Relaxed structures from a DFT study of these cases:
- an O vacancy with added Cl near the interface of amorphous SiO2 on amorphous InGaZnO4 (model 2)
- an O vacancy near the interface of amorphous SiO2 on amorphous InGaZnO4 (model 2)

They can include metastable forms and reference structures, such as a clean host or a free molecule. Learned potentials proposed many of the starting structures, and made any amorphous part.

A periodic cell (Ga20In20O150Si35Zn20), relaxed in r2SCAN:
245
Lattice="11 0 0 0 11 0 0 0 26.7144" pbc="T T T"
In 0.011 9.03 0.033
O 7.019 1.487 0.147
In 8.45 5.874 0.145
O 3.531 9.058 0.138
Zn 9.047 1.188 0.255
O 7.293 3.987 0.495
Zn 10.741 3.552 0.601
O 6.663 6.941 0.668
O 6.783 9.531 0.863
Zn 5.914 0.234 0.994
O 9.768 10.549 0.966
Ga 2.554 10.513 1.111
Zn 2.637 7.564 1.229
O 9.73 7.785 1.221
Zn 2.344 2.519 1.738
O 3.911 6.242 1.674
O 4.238 0.065 1.791
O 9.58 2.446 1.833
O 1.474 9.157 1.831
O 1.033 4.054 2.016
O 1.625 0.82 2.184
O 9.051 5.363 2.159
In 8.488 9.239 2.187
Zn 10.573 0.7 2.462
Zn 10.617 6.605 2.454
In 5.702 6.652 2.52
In 7.886 3.489 2.554
O 3.554 3.318 2.922
O 1.446 6.825 2.989
In 2.803 5.218 3.157
O 6.62 1.987 3.311
O 7.441 7.69 3.297
O 6.665 4.999 3.503
Ga 4.578 10.278 3.452
O 8.945 10.817 3.496
In 10.954 3.559 3.718
Ga 1.684 8.573 3.664
O 3.588 8.756 3.75
O 6.369 10.216 3.769
Zn 4.83 2.367 3.958
Ga 8.349 6.05 4.021
Zn 1.894 0.806 4.307
O 0.137 1.611 4.272
Ga 7.396 0.682 4.389
O 9.098 4.096 4.447
O 4.446 6.228 4.397
O 10.015 6.818 4.426
O 3.852 0.611 4.508
O 0.908 9.965 4.644
O 1.518 4.585 5.027
Zn 6.98 8.673 5.028
Zn 10.044 0.026 5.167
Ga 5.754 5.073 5.227
O 4.562 3.591 5.537
Ga 3.834 7.687 5.472
O 8.628 1.361 5.643
O 7.107 6.569 5.591
O 1.889 7.764 5.579
In 0.312 6.303 5.968
O 5.168 8.96 6.006
O 8.382 9.648 6.024
Ga 2.761 3.556 6.056
O 6.171 0.964 6.259
O 2.3 1.77 6.281
In 9.016 3.247 6.442
O 6.986 4.218 6.441
In 4.338 0.03 6.508
Ga 1.08 9.445 6.486
O 10.976 10.944 6.948
O 9.587 5.323 7.042
O 4.317 6.621 7.018
Ga 7.787 5.838 7.208
O 2.711 9.851 7.239
Zn 7.848 0.393 7.286
Zn 6.116 2.679 7.27
Ga 0.834 1.482 7.428
O 10.848 3.033 7.534
O 10.807 8.317 7.514
Ga 8.972 8.845 7.541
Zn 5.787 7.869 7.565
O 2.882 4.05 7.826
O 1.306 6.152 7.918
O 7.755 7.549 8.042
O 8.023 2.24 8.164
Ga 3.14 5.873 8.204
Zn 0.042 4.686 8.517
O 4.385 0.633 8.589
Zn 3.286 2.436 8.832
O 8.284 10.076 8.803
O 5.409 3.074 9.018
O 7.211 5.256 8.975
O 1.622 1.323 9.098
Ga 0.586 7.588 9.181
O 5.275 8.743 9.152
In 3.457 9.747 9.181
O 10.384 6.221 9.645
O 2.442 7.823 9.642
O 4.171 5.793 9.767
Ga 8.53 2.497 9.893
Ga 5.662 4.676 9.863
Ga 8.637 5.785 10.015
O 9.94 1.347 10.136
Zn 9.64 10.465 10.144
In 5.252 1.373 10.412
In 6.881 8.907 10.389
Ga 0.645 1.91 10.524
O 10.974 9.002 10.483
O 9.059 4.096 10.697
O 3.617 2.62 10.806
O 0.95 3.722 10.866
O 7.25 1.952 11.148
Ga 3.661 7.095 11.103
O 8.01 7.104 11.138
O 3.264 10.561 11.062
O 5.864 10.601 11.369
Ga 2.663 3.883 11.632
O 8.477 9.735 11.642
O 6.01 4.754 11.673
In 1.427 9.963 11.757
O 5.328 7.845 11.86
Zn 10.504 4.568 11.987
O 0.811 0.994 12.11
O 2.974 5.652 12.192
In 9.644 8.059 12.277
O 2.728 8.232 12.361
In 7.373 0.306 12.632
Zn 7.034 3.378 12.583
O 10.794 6.366 12.559
In 6.725 6.397 12.766
In 4.311 9.688 12.754
Zn 1.442 7.001 13.177
O 2.573 3.392 13.412
O 0.283 9.02 13.408
O 6.137 1.984 13.583
O 8.071 4.712 13.606
O 10.349 3.445 13.693
O 8.195 7.543 13.842
O 2.404 10.499 13.834
O 8.895 0.677 13.892
In 0.956 2.042 13.88
O 5.627 10.575 14.141
In 3.46 5.058 14.228
O 5.268 6.203 14.375
Si 9.168 4.072 14.644
Si 1.122 9.862 14.552
Si 5.577 1.075 14.802
O 0.127 0.073 15.033
O 2.145 6.49 15.065
Si 9.482 10.964 15.181
O 4.094 1.519 15.269
Si 8.152 8.082 15.37
O 8.984 9.449 15.362
O 8.327 3.009 15.529
O 4.007 8.22 15.582
O 1.605 2.498 15.73
Si 5.285 7.225 15.669
O 6.569 8.169 15.732
O 9.854 5.04 15.775
O 1.434 8.92 15.818
O 6.547 1.176 16.108
Si 2.511 7.747 16.051
Si 3.123 2.443 16.153
O 3.872 3.999 16.15
O 9.129 0.727 16.553
Si 7.958 1.834 16.564
O 8.771 7.203 16.555
O 5.114 6.222 16.929
Si 9.383 5.828 17.116
Si 4.658 4.753 17.424
O 2.572 7.477 17.627
O 3.143 2.004 17.691
O 5.923 3.898 17.865
O 8.266 5.02 17.953
O 7.941 2.382 18.08
O 10.55 6.2 18.17
O 0.729 0.816 18.401
Si 7.39 3.814 18.561
O 3.647 4.857 18.652
Si 1.992 1.805 18.8
Si 2.578 7.93 19.185
O 9.841 9.806 19.248
O 1.373 3.218 19.277
O 2.992 9.474 19.417
Si 10.842 0.072 19.555
Si 10.852 6.58 19.726
O 1.125 7.567 19.764
O 2.869 1.101 19.969
O 3.641 7.066 20.021
O 7.352 3.874 20.166
Si 3.802 5.474 20.154
O 9.935 1.167 20.356
O 9.682 7.458 20.44
O 0.129 5.187 20.525
Si 2.552 10.611 20.501
Si 9.276 9.021 20.602
O 0.955 10.5 20.598
Si 1.254 4.022 20.679
O 5.264 5.278 20.734
O 2.661 4.756 21.034
O 7.686 9.085 20.962
Si 6.476 4.465 21.399
Si 9.39 0.621 21.793
O 0.985 2.897 21.807
O 9.819 10.01 21.827
O 7.766 0.577 21.877
O 3.194 10.482 21.946
O 5.82 3.257 22.241
Si 7.235 10.053 22.22
O 7.326 5.468 22.301
O 5.646 9.904 22.329
O 10.037 1.538 22.95
Si 4.379 10.625 23.013
Si 0.459 2.285 23.201
O 8.788 7.442 23.348
O 4.843 1.121 23.39
O 9.634 5.032 23.402
Si 8.265 5.909 23.544
Si 5.287 2.646 23.619
O 7.859 9.787 23.699
O 1.383 1.235 24.041
O 3.943 3.387 24.197
O 0.458 3.495 24.252
O 0.966 6.015 24.262
Si 8.874 8.704 24.364
O 3.829 9.932 24.353
Si 10.785 4.926 24.506
O 6.463 2.84 24.731
O 3.242 7.351 24.796
O 10.326 9.181 24.807
O 7.604 5.68 24.966
Si 2.072 6.388 25.382
O 5.586 8.398 25.389
Si 3.993 8.684 25.356
Si 1.22 1.282 25.671
Si 3.477 3.543 25.736
O 8.16 8.249 25.774
O 2.753 4.974 25.929
O 10.256 4.954 26.057
O 10.806 1.853 26.219
O 2.404 2.367 26.267
O 1.541 10.818 26.274
Si 6.404 2.949 26.355
Si 6.722 8.301 26.503
O 1.308 7.182 26.564
O 4.794 3.211 26.666
